Relaxed structures from a DFT study of Ti(NH) adsorbed on N/Ti-terminated TiN(100)

They can include metastable forms and reference structures, such as a clean host or a free molecule. Learned potentials proposed many of the starting structures, and made any amorphous part.

A slab (HN49Ti49), relaxed in rev-vdW-DF2 with the first 48 atoms held:
99
Lattice="10.7848 0 0 -4.148 9.9552 0 0 0 22.5" pbc="T T F"
N 0.01 0 6
Ti 2.084 0.415 6
N 4.158 0.83 6
Ti 6.232 1.244 6
N 8.306 1.659 6
Ti -0.405 2.074 6
N 1.669 2.489 6
Ti 3.743 2.904 6
N 5.817 3.318 6
Ti 7.891 3.733 6
N -0.82 4.148 6
Ti 1.254 4.563 6
N 3.328 4.978 6
Ti 5.402 5.392 6
N 7.476 5.807 6
Ti -1.234 6.222 6
N 0.84 6.637 6
Ti 2.914 7.052 6
N 4.988 7.466 6
Ti 7.062 7.881 6
N -1.649 8.296 6
Ti 0.425 8.711 6
N 2.499 9.126 6
Ti 4.573 9.54 6
Ti 0.01 0 8.115
N 2.084 0.415 8.115
Ti 4.158 0.83 8.115
N 6.232 1.244 8.115
Ti 8.306 1.659 8.115
N -0.405 2.074 8.115
Ti 1.669 2.489 8.115
N 3.743 2.904 8.115
Ti 5.817 3.318 8.115
N 7.891 3.733 8.115
Ti -0.82 4.148 8.115
N 1.254 4.563 8.115
Ti 3.328 4.978 8.115
N 5.402 5.392 8.115
Ti 7.476 5.807 8.115
N -1.234 6.222 8.115
Ti 0.84 6.637 8.115
N 2.914 7.052 8.115
Ti 4.988 7.466 8.115
N 7.062 7.881 8.115
Ti -1.649 8.296 8.115
N 0.425 8.711 8.115
Ti 2.499 9.126 8.115
N 4.573 9.54 8.115
N 0.009 0 10.241
Ti 2.09 0.418 10.209
N 4.157 0.829 10.239
Ti 6.23 1.23 10.218
N 8.306 1.658 10.239
Ti -0.404 2.078 10.212
N 1.668 2.486 10.239
Ti 3.74 2.908 10.221
N 5.818 3.32 10.242
Ti 7.891 3.741 10.211
N -0.819 4.148 10.236
Ti 1.264 4.567 10.224
Ti 5.383 5.412 10.222
N 7.472 5.807 10.241
Ti -1.23 6.221 10.212
Ti 7.025 7.87 10.23
N -1.655 8.296 10.24
Ti 0.447 8.71 10.223
Ti 4.56 9.515 10.218
N 3.33 4.978 10.257
N 0.846 6.64 10.251
Ti 2.937 7.057 10.344
N 4.99 7.466 10.26
N 2.5 9.122 10.257
Ti 0.008 0.014 12.228
Ti 4.142 0.829 12.232
Ti 8.319 1.674 12.226
Ti 1.654 2.478 12.232
Ti 5.833 3.309 12.228
Ti -0.821 4.136 12.229
Ti 7.486 5.793 12.229
Ti -1.662 8.308 12.225
Ti 3.337 4.891 12.305
N 5.424 5.361 12.331
Ti 0.762 6.623 12.257
Ti 2.478 9.206 12.304
N 4.583 9.577 12.331
N 2.08 0.415 12.379
N 6.231 1.252 12.392
N -0.407 2.073 12.383
N 3.742 2.892 12.393
N 7.891 3.732 12.38
N 1.239 4.545 12.376
N -1.24 6.219 12.385
N 2.907 7.048 12.427
Ti 5.059 7.479 12.429
N 7.085 7.887 12.386
N 0.403 8.719 12.373
Ti 3.032 7.061 14.328
N 4.789 7.429 14.478
H 5.541 7.596 15.15

A slab (HN49Ti49, net moment 0.9 μB), relaxed in rev-vdW-DF2 with the first 48 atoms held:
99
Lattice="10.7848 0 0 -4.148 9.9552 0 0 0 22.5" pbc="T T F"
N 0.01 0 6
Ti 2.084 0.415 6
N 4.158 0.83 6
Ti 6.232 1.244 6
N 8.306 1.659 6
Ti -0.405 2.074 6
N 1.669 2.489 6
Ti 3.743 2.904 6
N 5.817 3.318 6
Ti 7.891 3.733 6
N -0.82 4.148 6
Ti 1.254 4.563 6
N 3.328 4.978 6
Ti 5.402 5.392 6
N 7.476 5.807 6
Ti -1.234 6.222 6
N 0.84 6.637 6
Ti 2.914 7.052 6
N 4.988 7.466 6
Ti 7.062 7.881 6
N -1.649 8.296 6
Ti 0.425 8.711 6
N 2.499 9.126 6
Ti 4.573 9.54 6
Ti 0.01 0 8.115
N 2.084 0.415 8.115
Ti 4.158 0.83 8.115
N 6.232 1.244 8.115
Ti 8.306 1.659 8.115
N -0.405 2.074 8.115
Ti 1.669 2.489 8.115
N 3.743 2.904 8.115
Ti 5.817 3.318 8.115
N 7.891 3.733 8.115
Ti -0.82 4.148 8.115
N 1.254 4.563 8.115
Ti 3.328 4.978 8.115
N 5.402 5.392 8.115
Ti 7.476 5.807 8.115
N -1.234 6.222 8.115
Ti 0.84 6.637 8.115
N 2.914 7.052 8.115
Ti 4.988 7.466 8.115
N 7.062 7.881 8.115
Ti -1.649 8.296 8.115
N 0.425 8.711 8.115
Ti 2.499 9.126 8.115
N 4.573 9.54 8.115
N -0.001 0.007 10.24
Ti 6.213 1.245 10.212
N 8.293 1.668 10.232
Ti -0.401 2.063 10.209
Ti 3.737 2.89 10.222
N 5.813 3.321 10.241
Ti 7.883 3.75 10.212
N -0.818 4.144 10.232
Ti 1.265 4.544 10.215
N 3.336 4.973 10.24
Ti 5.413 5.403 10.222
Ti -1.234 6.215 10.196
N 0.856 6.626 10.229
Ti 2.935 7.049 10.215
N -1.638 8.289 10.214
Ti 0.431 8.713 10.196
N 2.503 9.126 10.232
Ti 4.584 9.541 10.209
Ti 2.058 0.395 10.299
N 4.147 0.82 10.26
N 1.667 2.474 10.258
N 7.481 5.821 10.26
N 5 7.474 10.258
Ti 7.07 7.913 10.299
Ti 8.238 1.704 12.213
Ti 5.802 3.328 12.234
Ti -0.814 4.152 12.22
Ti 3.347 4.965 12.232
Ti 0.897 6.598 12.219
Ti -1.475 8.18 12.195
Ti 2.497 9.119 12.22
Ti 10.609 0.124 12.336
Ti 4.194 0.836 12.262
N -0.442 2.129 12.341
Ti 1.674 2.516 12.26
Ti 7.484 5.772 12.262
Ti 4.965 7.452 12.26
N 4.508 9.553 12.341
N 6.214 1.246 12.385
N 3.738 2.888 12.398
N 7.882 3.749 12.385
N 1.269 4.545 12.383
N 5.414 5.403 12.398
N -1.194 6.191 12.365
N 2.936 7.045 12.383
N 0.469 8.685 12.365
N 2.057 0.335 12.555
N 7.125 7.936 12.554
Ti -2.944 9.159 14.097
N 10.578 0.144 14.597
H 9.783 0.674 14.959
